Relaxed structures from a DFT study of C2H4 adsorbed on Si0.5Ge0.5(100)-(2×1), with one H on each dimer atom

They can include metastable forms and reference structures, such as a clean host or a free molecule. Learned potentials proposed many of the starting structures, and made any amorphous part.

A slab (C2Ge28H28Si28), relaxed in r2SCAN+rVV10 with the first 32 atoms held:
86
Lattice="11.0667 0 0 0 11.0667 0 0 0 32" pbc="T T F"
H 3.598 0.842 5.015
H 9.121 0.841 5.006
H 4.704 1.916 5.021
H 10.257 1.954 5.036
H 0.807 3.582 5.037
H 6.372 3.599 5.017
H 1.93 4.685 5.029
H 7.483 4.721 5.046
H 9.133 6.326 5.044
H 3.584 6.371 5
H 4.724 7.489 5.036
H 10.237 7.505 5.044
H 0.831 9.102 5.049
H 6.342 9.119 5.042
H 1.928 10.234 5.017
H 7.467 10.225 5.018
Ge 2.767 0 5.959
Ge 8.3 0 5.959
Si 0 2.767 5.959
Ge 5.533 2.767 5.959
Ge 2.767 5.533 5.959
Si 8.3 5.533 5.959
Si 0 8.3 5.959
Si 5.533 8.3 5.959
Si 1.383 1.383 7.343
Ge 6.917 1.383 7.343
Si 4.15 4.15 7.343
Ge 9.683 4.15 7.343
Si 1.383 6.917 7.343
Si 6.917 6.917 7.343
Ge 4.15 9.683 7.343
Ge 9.683 9.683 7.343
Si 2.725 2.807 8.675
Si 0.051 5.512 8.703
Ge 5.532 5.534 8.721
Ge 2.753 8.277 8.742
Si 8.259 8.303 8.688
Si 5.55 11.047 8.715
Ge 11.064 0.045 8.761
Ge 8.332 2.74 8.787
Ge 4.119 1.385 9.985
Ge 9.667 6.9 9.986
Si 1.369 4.128 10.136
Si 6.933 4.163 10.059
Si 1.396 9.7 10.056
Si 9.716 1.399 10.229
Ge 4.161 6.918 10.222
Ge 6.906 9.666 10.169
Ge 5.535 2.776 11.366
Si 8.28 5.544 11.353
Ge 11.055 8.323 11.365
Si 2.769 11.057 11.353
Si 0.037 2.765 11.579
Ge 2.73 5.492 11.62
Si 5.537 8.305 11.639
Ge 8.341 11.059 11.635
Si 1.459 1.287 12.819
Ge 9.631 4.238 12.847
Si 6.99 6.838 12.839
Si 4.081 9.775 12.834
Ge 6.83 1.438 12.931
Ge 1.286 6.986 12.935
Si 9.781 9.609 12.911
Ge 4.229 4.077 12.953
Si 4.996 0.455 14.108
Ge 3.259 2.173 14.143
Si 6.072 5.079 14.114
Si 10.515 6.051 14.133
Ge 8.795 7.785 14.116
Ge 2.267 8.881 14.124
Si 0.51 10.593 14.07
Ge 7.779 3.324 14.157
H 5.346 0.041 15.498
H 5.738 5.498 15.506
H 10.836 5.648 15.532
H 8.369 8.153 15.546
H 0.167 11.007 15.463
H 2.824 2.501 15.58
H 8.191 2.982 15.599
H 2.563 5.234 15.6
H 2.676 8.555 15.569
C 2.599 5.533 16.644
H 1.975 6.372 16.928
H 3.99 4.065 17.231
C 3.367 4.904 17.521
H 3.404 5.204 18.562

A slab (C2Ge28H28Si28), relaxed in r2SCAN+rVV10 with the first 32 atoms held:
86
Lattice="11.0667 0 0 0 11.0667 0 0 0 32" pbc="T T F"
H 3.598 0.842 5.015
H 9.121 0.841 5.006
H 4.704 1.916 5.021
H 10.257 1.954 5.036
H 0.807 3.582 5.037
H 6.372 3.599 5.017
H 1.93 4.685 5.029
H 7.483 4.721 5.046
H 9.133 6.326 5.044
H 3.584 6.371 5
H 4.724 7.489 5.036
H 10.237 7.505 5.044
H 0.831 9.102 5.049
H 6.342 9.119 5.042
H 1.928 10.234 5.017
H 7.467 10.225 5.018
Ge 2.767 0 5.959
Ge 8.3 0 5.959
Si 0 2.767 5.959
Ge 5.533 2.767 5.959
Ge 2.767 5.533 5.959
Si 8.3 5.533 5.959
Si 0 8.3 5.959
Si 5.533 8.3 5.959
Si 1.383 1.383 7.343
Ge 6.917 1.383 7.343
Si 4.15 4.15 7.343
Ge 9.683 4.15 7.343
Si 1.383 6.917 7.343
Si 6.917 6.917 7.343
Ge 4.15 9.683 7.343
Ge 9.683 9.683 7.343
Si 2.725 2.806 8.675
Si 0.05 5.513 8.703
Ge 5.534 5.533 8.72
Ge 2.753 8.278 8.742
Si 8.258 8.305 8.688
Si 5.55 11.047 8.715
Ge 11.063 0.045 8.76
Ge 8.333 2.739 8.787
Ge 4.12 1.384 9.986
Ge 9.665 6.902 9.985
Si 1.367 4.127 10.134
Si 6.933 4.161 10.059
Si 1.393 9.701 10.055
Si 9.713 1.396 10.231
Ge 4.164 6.92 10.22
Ge 6.907 9.669 10.171
Ge 5.538 2.772 11.368
Si 8.28 5.544 11.352
Ge 11.05 8.326 11.365
Si 2.767 11.057 11.352
Si 0.035 2.763 11.577
Ge 2.73 5.492 11.611
Si 5.538 8.307 11.639
Ge 8.34 11.059 11.645
Si 1.457 1.286 12.818
Ge 9.63 4.236 12.843
Si 6.99 6.837 12.839
Si 4.08 9.776 12.832
Ge 6.831 1.44 12.946
Ge 4.226 4.077 12.943
Ge 1.288 6.986 12.923
Si 9.78 9.605 12.922
Si 4.984 0.459 14.108
Ge 3.252 2.183 14.14
Si 6.064 5.079 14.109
Si 10.529 6.042 14.127
Ge 8.802 7.768 14.12
Ge 2.268 8.874 14.12
Si 0.514 10.591 14.072
Ge 7.78 3.333 14.164
H 5.312 0.033 15.5
H 5.719 5.495 15.501
H 10.867 5.642 15.524
H 0.186 11.009 15.467
H 2.826 2.522 15.578
H 8.199 3.011 15.604
H 8.372 8.11 15.554
H 2.669 8.534 15.565
H 7.806 10.668 15.685
C 8.235 10.914 16.651
H 9.155 10.405 16.913
H 6.739 1.224 17.196
C 7.66 0.719 17.465
H 8.086 0.965 18.43

A slab (C2Ge28H28Si28), relaxed in r2SCAN+rVV10 with the first 32 atoms held:
86
Lattice="11.0667 0 0 0 11.0667 0 0 0 32" pbc="T T F"
H 3.598 0.842 5.015
H 9.121 0.841 5.006
H 4.704 1.916 5.021
H 10.257 1.954 5.036
H 0.807 3.582 5.037
H 6.372 3.599 5.017
H 1.93 4.685 5.029
H 7.483 4.721 5.046
H 9.133 6.326 5.044
H 3.584 6.371 5
H 4.724 7.489 5.036
H 10.237 7.505 5.044
H 0.831 9.102 5.049
H 6.342 9.119 5.042
H 1.928 10.234 5.017
H 7.467 10.225 5.018
Ge 2.767 0 5.959
Ge 8.3 0 5.959
Si 0 2.767 5.959
Ge 5.533 2.767 5.959
Ge 2.767 5.533 5.959
Si 8.3 5.533 5.959
Si 0 8.3 5.959
Si 5.533 8.3 5.959
Si 1.383 1.383 7.343
Ge 6.917 1.383 7.343
Si 4.15 4.15 7.343
Ge 9.683 4.15 7.343
Si 1.383 6.917 7.343
Si 6.917 6.917 7.343
Ge 4.15 9.683 7.343
Ge 9.683 9.683 7.343
Si 2.726 2.806 8.674
Si 0.05 5.514 8.703
Ge 5.534 5.532 8.721
Ge 2.752 8.278 8.741
Si 8.259 8.304 8.689
Si 5.552 11.046 8.714
Ge 11.062 0.045 8.76
Ge 8.332 2.739 8.786
Ge 4.123 1.385 9.983
Ge 9.666 6.903 9.988
Si 1.367 4.127 10.132
Si 6.934 4.16 10.06
Si 1.391 9.701 10.054
Si 9.71 1.394 10.231
Ge 4.165 6.921 10.219
Ge 6.91 9.669 10.172
Si 2.769 11.056 11.345
Ge 5.541 2.77 11.371
Si 8.28 5.542 11.353
Ge 11.047 8.331 11.37
Si 0.034 2.762 11.573
Ge 2.731 5.494 11.608
Si 5.541 8.307 11.639
Ge 8.34 11.057 11.651
Si 1.458 1.286 12.806
Ge 9.632 4.234 12.844
Si 6.992 6.837 12.84
Si 4.08 9.777 12.827
Ge 4.226 4.08 12.94
Ge 1.289 6.986 12.92
Si 9.782 9.611 12.935
Ge 6.828 1.435 12.954
Si 4.97 0.464 14.107
Ge 3.244 2.188 14.131
Si 6.063 5.08 14.109
Si 10.533 6.04 14.125
Ge 8.806 7.766 14.121
Ge 2.272 8.874 14.115
Si 0.526 10.595 14.07
Ge 7.778 3.332 14.163
H 5.267 0.048 15.507
H 5.719 5.495 15.502
H 10.871 5.641 15.523
H 0.223 11.026 15.463
H 2.814 2.525 15.568
H 8.199 3.02 15.608
H 8.377 8.088 15.56
H 2.675 8.534 15.559
H 7.421 10.175 16.125
C 7.981 10.941 16.649
H 7.52 0.853 16.712
H 9.62 9.707 17.125
C 9.164 10.689 17.19
H 9.725 0.385 17.717

A slab (C2Ge28H28Si28), relaxed in r2SCAN+rVV10 with the first 32 atoms held:
86
Lattice="11.0667 0 0 0 11.0667 0 0 0 32" pbc="T T F"
H 3.598 0.842 5.015
H 9.121 0.841 5.006
H 4.704 1.916 5.021
H 10.257 1.954 5.036
H 0.807 3.582 5.037
H 6.372 3.599 5.017
H 1.93 4.685 5.029
H 7.483 4.721 5.046
H 9.133 6.326 5.044
H 3.584 6.371 5
H 4.724 7.489 5.036
H 10.237 7.505 5.044
H 0.831 9.102 5.049
H 6.342 9.119 5.042
H 1.928 10.234 5.017
H 7.467 10.225 5.018
Ge 2.767 0 5.959
Ge 8.3 0 5.959
Si 0 2.767 5.959
Ge 5.533 2.767 5.959
Ge 2.767 5.533 5.959
Si 8.3 5.533 5.959
Si 0 8.3 5.959
Si 5.533 8.3 5.959
Si 1.383 1.383 7.343
Ge 6.917 1.383 7.343
Si 4.15 4.15 7.343
Ge 9.683 4.15 7.343
Si 1.383 6.917 7.343
Si 6.917 6.917 7.343
Ge 4.15 9.683 7.343
Ge 9.683 9.683 7.343
Si 2.724 2.806 8.675
Si 0.05 5.512 8.703
Ge 5.534 5.534 8.721
Ge 2.755 8.278 8.742
Si 8.258 8.303 8.689
Si 5.55 11.045 8.715
Ge 11.065 0.046 8.76
Ge 8.333 2.741 8.787
Ge 4.117 1.381 9.984
Ge 9.663 6.899 9.986
Si 1.367 4.127 10.134
Si 6.934 4.164 10.059
Si 1.396 9.701 10.055
Si 9.715 1.398 10.229
Ge 4.164 6.92 10.222
Ge 6.905 9.665 10.171
Ge 5.536 2.774 11.36
Si 8.279 5.544 11.36
Ge 11.053 8.324 11.359
Si 2.769 11.055 11.357
Si 0.036 2.764 11.58
Ge 2.73 5.492 11.612
Si 5.537 8.305 11.646
Ge 8.341 11.057 11.634
Si 1.458 1.286 12.821
Si 4.081 9.776 12.843
Ge 6.827 1.437 12.928
Ge 4.226 4.074 12.94
Ge 9.632 4.237 12.851
Si 6.989 6.837 12.853
Ge 1.286 6.986 12.922
Si 9.782 9.606 12.908
Si 4.994 0.462 14.111
Ge 3.257 2.18 14.142
Si 6.064 5.067 14.112
Si 10.527 6.049 14.132
Ge 8.804 7.782 14.121
Ge 2.261 8.874 14.123
Si 0.508 10.59 14.069
Ge 7.777 3.319 14.156
H 5.349 0.057 15.502
H 5.712 5.461 15.506
H 10.869 5.652 15.529
H 0.163 11.001 15.463
H 2.831 2.524 15.578
H 8.182 2.977 15.599
H 8.393 8.161 15.551
H 2.65 8.525 15.568
H 5.453 8.345 15.759
C 5.599 8.2 16.825
H 6.345 7.469 17.113
H 4.157 9.611 17.429
C 4.901 8.88 17.723
H 5.049 8.733 18.786

A slab (C2Ge28H28Si28), relaxed in r2SCAN+rVV10 with the first 32 atoms held:
86
Lattice="11.0667 0 0 0 11.0667 0 0 0 32" pbc="T T F"
H 3.598 0.842 5.015
H 9.121 0.841 5.006
H 4.704 1.916 5.021
H 10.257 1.954 5.036
H 0.807 3.582 5.037
H 6.372 3.599 5.017
H 1.93 4.685 5.029
H 7.483 4.721 5.046
H 9.133 6.326 5.044
H 3.584 6.371 5
H 4.724 7.489 5.036
H 10.237 7.505 5.044
H 0.831 9.102 5.049
H 6.342 9.119 5.042
H 1.928 10.234 5.017
H 7.467 10.225 5.018
Ge 2.767 0 5.959
Ge 8.3 0 5.959
Si 0 2.767 5.959
Ge 5.533 2.767 5.959
Ge 2.767 5.533 5.959
Si 8.3 5.533 5.959
Si 0 8.3 5.959
Si 5.533 8.3 5.959
Si 1.383 1.383 7.343
Ge 6.917 1.383 7.343
Si 4.15 4.15 7.343
Ge 9.683 4.15 7.343
Si 1.383 6.917 7.343
Si 6.917 6.917 7.343
Ge 4.15 9.683 7.343
Ge 9.683 9.683 7.343
Si 2.725 2.806 8.675
Si 0.052 5.512 8.702
Ge 5.533 5.533 8.721
Ge 2.755 8.276 8.74
Si 8.258 8.304 8.688
Si 5.549 11.05 8.716
Ge 11.063 0.046 8.76
Ge 8.331 2.74 8.787
Ge 4.121 1.39 9.99
Ge 9.666 6.899 9.983
Si 1.368 4.127 10.136
Si 6.932 4.162 10.061
Si 1.396 9.7 10.051
Si 9.713 1.398 10.229
Ge 4.162 6.918 10.222
Ge 6.905 9.668 10.168
Ge 5.533 2.784 11.378
Si 8.284 5.541 11.352
Ge 11.053 8.325 11.358
Si 2.77 11.053 11.35
Si 0.034 2.764 11.579
Ge 2.732 5.487 11.619
Si 5.54 8.305 11.637
Ge 8.338 11.061 11.637
Si 1.457 1.282 12.81
Si 6.989 6.832 12.832
Si 4.083 9.774 12.835
Ge 6.83 1.441 12.939
Ge 9.628 4.234 12.853
Ge 1.284 6.984 12.921
Si 9.781 9.608 12.907
Ge 4.232 4.09 12.971
Si 4.992 0.457 14.109
Ge 3.25 2.172 14.136
Si 10.522 6.051 14.129
Ge 8.796 7.782 14.11
Ge 2.264 8.874 14.118
Si 0.51 10.59 14.067
Ge 7.764 3.336 14.161
Si 6.062 5.108 14.152
H 5.336 0.043 15.502
H 10.861 5.658 15.529
H 8.377 8.158 15.541
H 0.169 11.004 15.46
H 2.793 2.474 15.572
H 8.19 2.989 15.601
H 2.662 8.534 15.565
H 5.052 6.591 15.829
C 5.68 5.697 15.91
H 6.629 6.031 16.344
H 4.026 4.385 16.427
C 5.015 4.651 16.802
H 5.604 3.732 16.851
H 4.894 5.021 17.822

A slab (C2Ge28H28Si28), relaxed in r2SCAN+rVV10 with the first 32 atoms held:
86
Lattice="11.0667 0 0 0 11.0667 0 0 0 32" pbc="T T F"
H 3.598 0.842 5.015
H 9.121 0.841 5.006
H 4.704 1.916 5.021
H 10.257 1.954 5.036
H 0.807 3.582 5.037
H 6.372 3.599 5.017
H 1.93 4.685 5.029
H 7.483 4.721 5.046
H 9.133 6.326 5.044
H 3.584 6.371 5
H 4.724 7.489 5.036
H 10.237 7.505 5.044
H 0.831 9.102 5.049
H 6.342 9.119 5.042
H 1.928 10.234 5.017
H 7.467 10.225 5.018
Ge 2.767 0 5.959
Ge 8.3 0 5.959
Si 0 2.767 5.959
Ge 5.533 2.767 5.959
Ge 2.767 5.533 5.959
Si 8.3 5.533 5.959
Si 0 8.3 5.959
Si 5.533 8.3 5.959
Si 1.383 1.383 7.343
Ge 6.917 1.383 7.343
Si 4.15 4.15 7.343
Ge 9.683 4.15 7.343
Si 1.383 6.917 7.343
Si 6.917 6.917 7.343
Ge 4.15 9.683 7.343
Ge 9.683 9.683 7.343
Si 2.721 2.807 8.673
Si 0.049 5.512 8.704
Ge 5.538 5.532 8.723
Ge 2.755 8.278 8.741
Si 8.258 8.3 8.689
Si 5.55 11.046 8.714
Ge 11.063 0.049 8.759
Ge 8.333 2.741 8.788
Ge 4.114 1.384 9.979
Ge 9.662 6.895 9.989
Si 1.364 4.126 10.136
Si 6.941 4.166 10.067
Si 1.395 9.705 10.05
Si 9.716 1.401 10.232
Ge 4.166 6.919 10.219
Ge 6.906 9.663 10.168
Ge 5.528 2.778 11.354
Si 8.291 5.539 11.378
Ge 11.047 8.332 11.351
Si 2.768 11.056 11.353
Si 0.032 2.768 11.59
Ge 2.728 5.495 11.607
Si 5.54 8.302 11.644
Ge 8.34 11.056 11.631
Si 1.457 1.285 12.819
Si 4.08 9.773 12.835
Ge 6.818 1.433 12.912
Ge 4.222 4.079 12.941
Ge 9.647 4.245 12.892
Si 6.994 6.838 12.854
Ge 1.273 6.985 12.903
Si 9.778 9.606 12.909
Si 4.993 0.456 14.104
Ge 3.257 2.178 14.139
Ge 7.761 3.306 14.149
Si 6.063 5.072 14.113
Ge 8.809 7.778 14.124
Ge 2.26 8.867 14.109
Si 0.509 10.587 14.066
Si 10.556 6.058 14.181
H 5.351 0.049 15.495
H 5.719 5.474 15.51
H 8.374 8.176 15.546
H 0.168 10.996 15.462
H 2.832 2.519 15.578
H 8.113 2.91 15.593
H 2.659 8.528 15.556
H 0.865 4.944 15.879
C 0.054 5.679 15.947
H 0.517 6.601 16.318
H 9.633 4.234 16.6
C 10.034 5.2 16.907
H 9.2 5.904 16.95
H 10.427 5.089 17.92
